Relaxed structures from a DFT study of interstitial O near the interface of orthorhombic HfO2(100) on amorphous SiO2

They can include metastable forms and reference structures, such as a clean host or a free molecule. Learned potentials proposed many of the starting structures, and made any amorphous part.

A periodic cell (Hf100O349Si74, charge -2), relaxed in HSE06:
523
Lattice="11.312 11.2991 0 -11.2096 11.2991 0 0 0 25.829" pbc="T T T"
O -0.115 10.224 0.024
O -1.55 19.239 0.012
O -0.005 21.505 0.033
O -4.794 12.487 0.103
O 2.942 17.302 0.143
O 2.868 6.016 0.172
O -6.293 7.626 0.21
O 4.936 7.62 0.208
O 6.785 12.342 0.167
O 0.326 6.757 0.323
O 7.253 8.804 0.273
O -4.023 8.879 0.278
O 9.342 13.194 0.286
O 0.402 18.039 0.325
O -8.78 10.923 0.42
O 2.439 10.89 0.362
O 4.933 15.426 0.42
O -1.891 13.312 0.49
O -6.468 15.393 0.544
Hf -2.188 4.109 0.948
Hf 1.084 4.947 0.929
Hf 2.436 13.116 0.945
Hf -8.778 13.157 0.94
Hf -2.112 15.233 0.868
Hf 3.547 9.269 1.041
Hf 1.136 16.243 0.962
Hf -7.684 9.289 1.078
Hf -4.477 10.809 1.143
Hf -0.018 8.584 1.178
Hf 0.055 19.852 1.18
Hf 4.607 5.868 1.304
Hf 6.823 10.633 1.263
Hf 4.678 17.156 1.27
Hf -3.075 7.387 1.389
Hf 10.501 11.901 1.428
Hf -0.867 11.954 1.367
Hf 5.934 14.066 1.356
Hf -2.991 18.614 1.403
Hf -5.305 14.119 1.45
O 8.779 10.709 1.747
O -0.399 3.697 1.842
O -2.555 10.695 1.752
O 4.273 12.889 1.776
O -4.702 6.164 1.864
O 1.852 8.424 1.874
O -7.007 12.908 1.851
O -0.333 15.111 1.935
O -4.673 17.476 1.894
O 1.926 19.728 1.887
O 2.008 3.414 2.432
O -5.877 10.081 2.362
O 5.294 10.051 2.377
O 0.966 12.404 2.431
O 7.724 14.607 2.416
O 2.086 14.681 2.437
O 0.966 1.095 2.453
O -1.376 7.89 2.533
O -3.506 14.656 2.493
O -2.404 5.579 2.571
O -7.082 7.895 2.636
O 4.148 7.884 2.634
O -2.378 16.946 2.642
O -1.309 19.215 2.55
O 3.225 5.574 2.69
O -0.281 10.161 2.675
O -4.722 12.348 2.708
O 6.514 12.296 2.73
O 3.283 16.873 2.657
O -0.191 21.489 2.665
O 0.725 6.124 2.948
O -3.756 8.537 3.043
O 7.477 8.67 2.964
O 2.997 10.699 3.018
O 5.349 15.281 3.032
O 0.797 17.459 2.967
O -1.481 1.617 3.106
O -8.209 10.653 3.051
O -5.9 15.3 3.124
O -1.42 12.907 3.177
Hf 0.268 2.839 3.599
Hf -4.228 5.095 3.631
Hf 2.41 7.303 3.599
Hf -6.597 11.815 3.598
Hf 4.627 11.799 3.578
Hf 0.308 14.131 3.607
Hf 2.484 18.607 3.6
Hf -2.038 9.656 3.683
Hf 9.252 9.658 3.688
Hf -4.148 16.404 3.664
Hf -5.605 8.56 3.944
Hf 5.638 8.555 3.944
Hf 1.228 10.845 3.947
Hf 3.425 4.057 4.022
Hf -0.996 6.281 3.998
Hf -9.979 10.835 3.969
Hf -3.263 13.118 4.025
Hf 7.977 13.099 4.007
Hf 3.475 15.354 4.004
Hf -0.935 17.571 4.006
O -0.954 4.224 4.517
O -5.457 6.494 4.477
O 5.817 6.521 4.501
O 1.252 8.753 4.502
O -3.199 11.05 4.529
O 8.088 11.055 4.53
O -7.722 13.258 4.479
O 3.555 13.264 4.467
O 1.318 20.052 4.508
O -0.893 15.524 4.56
O 0.521 1.284 5.013
O -1.719 8.076 5.041
O -6.199 10.31 5.01
O 5.058 10.318 5.001
O 0.575 12.579 5.032
O 7.333 14.855 5.045
O -1.671 19.373 5.039
O 2.74 5.814 5.122
O -3.926 14.862 5.093
O 2.798 17.102 5.109
O 1.67 3.538 5.214
O -2.824 5.807 5.197
O -7.323 8.049 5.238
O 3.929 8.059 5.235
O -0.592 10.341 5.246
O 1.734 14.83 5.221
O -2.762 17.104 5.239
O -0.525 21.636 5.239
O -5.056 12.596 5.303
O 6.23 12.595 5.319
O 0.168 6.511 5.722
O -4.338 8.791 5.694
O 6.932 8.796 5.675
O -8.801 11.044 5.725
O 2.459 11.044 5.706
O 9.188 13.325 5.748
O 4.714 15.548 5.719
O -6.565 15.555 5.748
O 0.23 17.814 5.744
O -2.081 13.32 5.784
Hf 0.073 8.6 6.238
Hf 0.131 19.893 6.244
Hf -2.19 4.072 6.267
Hf 4.558 6.329 6.26
Hf 6.832 10.846 6.256
Hf -4.43 10.852 6.258
Hf -8.91 13.092 6.259
Hf 2.351 13.081 6.256
Hf -2.131 15.372 6.295
Hf 4.609 17.618 6.254
Hf 1.359 5.117 6.639
Hf -3.171 7.398 6.574
Hf -7.617 9.635 6.591
Hf 3.634 9.642 6.585
Hf -0.879 11.923 6.596
Hf 10.378 11.924 6.583
Hf -5.366 14.171 6.649
Hf 5.889 14.165 6.646
Hf 1.412 16.41 6.645
Hf -3.12 18.699 6.578
O -4.863 6.209 7.109
O 1.913 8.522 7.127
O -4.809 17.511 7.118
O 1.968 19.822 7.133
O -0.366 3.963 7.161
O -2.619 10.788 7.169
O 8.642 10.794 7.164
O -7.094 13.038 7.186
O 4.167 13.035 7.184
O -0.303 15.259 7.187
O 0.824 1.135 7.574
O -1.398 7.934 7.627
O -5.867 10.205 7.632
O 5.391 10.207 7.629
O 0.886 12.433 7.588
O -1.346 19.232 7.628
O 3.143 5.644 7.684
O -3.596 14.726 7.726
O 7.658 14.729 7.7
O 3.197 16.942 7.678
O -2.516 5.667 7.814
O -6.995 7.945 7.841
O 4.264 7.946 7.835
O -0.26 10.173 7.8
O -2.459 16.964 7.831
O -0.211 21.47 7.79
O 1.985 3.377 7.899
O -4.706 12.454 7.943
O 2.041 14.676 7.928
O 6.549 12.455 7.957
O 0.765 6.24 8.338
O -3.757 8.525 8.333
O 7.502 8.539 8.325
O 0.825 17.535 8.348
O -1.524 1.74 8.413
O -8.188 10.777 8.363
O 3.07 10.778 8.361
O -1.461 13.034 8.431
O -5.964 15.242 8.418
O 5.29 15.241 8.421
Hf 2.495 7.403 8.848
Hf 9.197 9.7 8.848
Hf 0.179 2.873 8.91
Hf -4.344 5.199 8.884
Hf -2.065 9.698 8.854
Hf -6.485 11.935 8.921
Hf 4.77 11.938 8.929
Hf 0.241 14.166 8.931
Hf -4.284 16.495 8.889
Hf 2.552 18.695 8.857
Hf -10.04 10.775 9.118
Hf 1.223 10.784 9.13
Hf -1.093 6.397 9.16
Hf -1.032 17.692 9.165
Hf 3.415 4.024 9.311
Hf -5.578 8.668 9.27
Hf 5.682 8.673 9.263
Hf -3.304 13.213 9.326
Hf 7.951 13.219 9.323
Hf 3.468 15.322 9.335
O 1.211 8.733 9.646
O 1.259 20.023 9.642
O -5.591 6.573 9.679
O 5.685 6.583 9.674
O -0.994 4.33 9.806
O -0.919 15.626 9.829
O -3.016 11.211 9.95
O 8.251 11.219 9.949
O -7.689 13.251 9.962
O 3.574 13.251 9.979
O 0.631 1.213 10.071
O 0.692 12.516 10.094
O 2.724 5.813 10.231
O -1.698 8.137 10.219
O -6.107 10.433 10.216
O 5.143 10.431 10.226
O 2.772 17.112 10.244
O -1.645 19.433 10.21
O -0.59 10.339 10.336
O -0.542 21.636 10.323
O -2.885 5.955 10.374
O -3.931 14.997 10.392
O 7.32 15.002 10.387
O -2.825 17.245 10.373
O -7.391 8.172 10.522
O 3.873 8.165 10.502
O 1.59 3.531 10.57
O -5.047 12.748 10.59
O 6.212 12.75 10.6
O 1.66 14.824 10.632
O 6.971 8.922 10.944
O 0 6.542 10.994
O -4.29 8.916 10.951
O -6.57 15.591 11.019
O 4.685 15.593 11.045
O 0.052 17.836 11.009
O -2.156 2.204 11.133
O -9.018 10.804 11.09
O 2.27 10.818 11.096
O -2.101 13.494 11.139
Hf 4.452 6.377 11.404
Hf 0.123 8.632 11.416
Hf 4.489 17.683 11.425
Hf 0.173 19.933 11.408
Hf -2.259 4.263 11.465
Hf -9.051 12.847 11.46
Hf 2.216 12.85 11.498
Hf -2.197 15.554 11.472
Hf -4.553 10.921 11.634
Hf 6.709 10.93 11.637
Hf 9.987 11.707 11.636
Hf -1.268 11.702 11.655
Hf 1.237 5.252 11.811
Hf -3.057 7.535 11.824
Hf 1.271 16.546 11.85
Hf -3.007 18.829 11.807
O -4.902 6.342 12.141
Hf -5.313 14.334 12.063
Hf 5.936 14.341 12.085
O -4.844 17.623 12.133
O 1.821 8.211 12.266
Hf -7.942 9.472 12.29
Hf 3.352 9.464 12.254
O 1.858 19.506 12.283
O -0.451 3.986 12.474
O -0.401 15.267 12.519
O 0.278 1.479 12.569
O -2.829 11.043 12.568
O 8.434 11.051 12.564
O 0.337 12.77 12.588
O 3.013 5.785 12.791
O 3.048 17.09 12.816
O -1.392 8.155 12.868
O -0.304 10.283 12.911
O -7.754 12.28 12.895
O 3.515 12.315 12.946
O -2.449 17.083 12.946
O -1.345 19.456 12.85
O -0.253 21.585 12.892
O -2.503 5.783 12.965
O -6.103 10.341 13.032
O 5.165 10.361 13.04
O 4.614 7.708 13.127
O -5.144 12.552 13.09
O 6.129 12.563 13.1
O 1.89 3.29 13.174
O -6.662 7.708 13.155
O -3.752 15.08 13.188
O 7.499 15.089 13.198
O 1.917 14.559 13.305
Si 0.282 2.87 13.361
Si 0.306 14.14 13.423
Si 6.09 7.189 13.541
O -3.988 8.241 13.531
O 7.275 8.231 13.518
O -6.68 14.706 13.523
Si -5.177 7.202 13.554
O 4.575 14.714 13.567
O 0.808 5.836 13.733
Si -6.446 11.795 13.725
Si 4.832 11.81 13.75
O 0.849 17.132 13.771
Si -0.935 9.248 14.003
Si -0.905 20.558 13.979
Si -3.464 5.133 14.122
O 2.74 9.841 14.126
Si -3.403 16.427 14.105
O -8.559 9.842 14.168
Si 3.151 3.502 14.304
Si 2.284 6.104 14.276
Si 2.326 17.414 14.308
Si 3.212 14.803 14.384
O -4.797 5.983 14.596
O -4.738 17.273 14.587
O -0.247 2.688 14.824
O 0.348 8.691 14.793
O -0.331 13.894 14.84
O 0.352 20.006 14.81
O 2.885 4.86 15.125
O 2.572 7.414 15.145
Si 1.921 8.902 15.128
O -2.045 9.582 15.131
O 9.164 9.602 15.068
O 2.95 16.187 15.165
O 2.578 18.729 15.187
Si 1.92 20.215 15.176
O -6.521 11.931 15.347
O -8.427 13.611 15.334
O 4.822 11.97 15.378
O -2.494 16.267 15.422
O -2.59 4.96 15.466
O 2.936 13.659 15.497
O -10.83 11.601 15.949
O 0.405 11.575 15.978
Si -0.2 1.785 16.16
Si -0.28 13.011 16.199
Si -7.227 13.087 16.273
O -1.776 7.324 16.419
Si 4.188 13.123 16.359
O -6.258 14.385 16.448
O -1.81 18.663 16.447
O 5.157 14.431 16.535
Si -2.021 8.92 16.629
O 1.877 9.52 16.639
O 9.566 12.904 16.585
Si -2.079 20.265 16.57
Si -1.868 5.744 16.7
O -1.803 12.762 16.669
Si -1.873 17.067 16.699
O 1.816 20.823 16.698
O -0.461 5.005 17.009
Si 0.638 10.433 17.129
O -0.472 16.353 17.102
Si 0.576 21.771 17.133
O 0.607 2.652 17.254
O 7.7 9.265 17.324
O 0.513 13.925 17.265
O -3.829 14.287 17.264
O -0.836 20.976 17.348
O -0.736 9.583 17.371
O 7.57 14.34 17.385
O -3.415 9.156 17.461
O -7.772 12.698 17.74
Si -5.3 14.757 17.698
Si 6.109 14.873 17.766
O 3.77 12.677 17.865
Si -2.637 13.421 17.896
Si 8.798 13.454 17.887
O -2.746 16.797 18.001
Si -0.147 3.82 18.081
O -2.62 5.53 18.097
Si -0.236 15.087 18.107
O -5.279 16.327 18.106
O 6.166 16.453 18.149
O 1.018 11.234 18.483
O -10.495 11.333 18.489
O -1.47 3.09 18.705
O 8.256 12.199 18.723
O -1.599 14.405 18.661
Si 7.001 8.947 18.785
O -3.295 12.306 18.832
Si -4.139 8.906 18.924
O -5.81 13.859 18.936
Si -4.046 17.088 18.871
Si -3.899 5.802 19.008
O 7.101 7.375 18.951
O -5.774 8.942 19.126
O 5.612 14.052 19.059
O 5.426 9.16 19.206
Si -7.177 13.048 19.229
O 0.756 4.348 19.276
O -3.854 7.369 19.307
Si 4.315 13.137 19.34
O 0.674 15.484 19.355
O 1.184 18.052 19.614
O 1.319 6.906 19.683
O 7.842 9.841 19.843
O -1.216 11.181 19.776
Si 0.33 10.92 19.917
O -6.973 11.615 19.905
O 0.681 20.583 19.912
O -3.519 9.96 19.968
Si 8.525 11.289 20.023
Si 0.414 22.155 19.983
O 0.569 9.355 20.119
Si -2.771 11.408 20.086
O -8.178 8.406 20.244
O 4.783 11.841 20.151
Si 1.255 5.428 20.337
O 10.084 11.125 20.294
O -8.006 13.929 20.329
O -3.793 5.044 20.422
O 3.344 13.946 20.368
O -3.869 16.571 20.356
Si 1.158 16.617 20.36
Si -6.6 8.63 20.508
O 3.103 8.714 20.46
Si 1.569 19.381 20.453
Si 1.569 8.222 20.595
Si 4.708 8.794 20.638
O 2.741 5.103 20.834
O 2.659 16.361 20.872
O -10.068 11.603 21.125
O 0.94 11.789 21.119
O -6.081 15.466 21.174
O 5.121 15.647 21.209
O -6.007 7.345 21.307
O 5.248 7.435 21.335
O 7.927 12.075 21.275
Si 3.589 3.845 21.373
Si 3.607 15.19 21.409
Si -6.584 11.385 21.471
O -2.88 12.139 21.47
O 0.274 5.466 21.634
O -6.407 9.794 21.598
Si -4.571 15.82 21.603
Si 4.707 11.482 21.733
Si 6.629 15.888 21.687
O 0.233 16.715 21.686
O 5.066 9.921 21.753
O -5.256 12.165 21.753
O -3.652 14.525 21.762
O 1.062 19.168 21.983
O 1.081 7.899 22.106
O 7.275 14.514 22.214
O 3.248 11.729 22.301
O -7.819 11.812 22.407
Si 7.249 12.926 22.428
Si -3.986 13.026 22.393
Si 1.68 11.97 22.527
Si -9.409 11.912 22.556
O 5.736 12.388 22.588
O -4.753 5.718 22.848
Si 0.477 6.566 22.813
O -4.732 16.939 22.794
Si 0.494 17.872 22.796
Si 5.503 6.928 22.863
Si -5.768 6.989 22.87
O 3.277 3.687 22.958
O 3.4 14.961 23.003
O 1.388 2.07 23.129
O 1.421 13.442 23.141
O -5.176 13.795 23.543
O -0.895 6.702 23.647
O 4.103 6.653 23.617
O 1.213 10.877 23.636
O 4.153 17.991 23.621
O 6.226 8.111 23.738
O -5.055 8.188 23.719
O -9.913 10.835 23.672
O -0.848 18.025 23.669
O -3.106 12.707 23.824
O 8.124 12.679 23.77
O 1.684 17.539 23.817
O 1.628 6.175 23.857
Si 2.495 2.835 24.085
Si 2.55 14.132 24.115
Si 2.846 6.924 24.633
Si 2.891 18.252 24.636
Si -4.192 13.471 24.741
O -7.921 13.038 24.946
O 3.356 13.02 24.938
O 2.673 8.455 25.115
Si -1.119 6.419 25.245
Si 5.896 8.627 25.215
Si -5.373 8.666 25.213
Si -10.065 11.053 25.247
Si 1.128 11.061 25.221
O 2.727 19.771 25.152
Si 7.966 13.192 25.267
Si -1.06 17.681 25.258
O 1.851 3.575 25.446
O -0.635 4.771 25.502
O 1.937 14.86 25.489
O -0.541 16.043 25.493
O -6.075 10.079 25.564
O 5.229 10.059 25.584
O 7.468 14.688 25.616
O 0.651 12.528 25.736
O -3.933 14.755 25.724
O 0.608 1.212 25.76
O -2.664 5.878 25.801
O -1.622 7.966 25.817
O -2.588 17.14 25.808
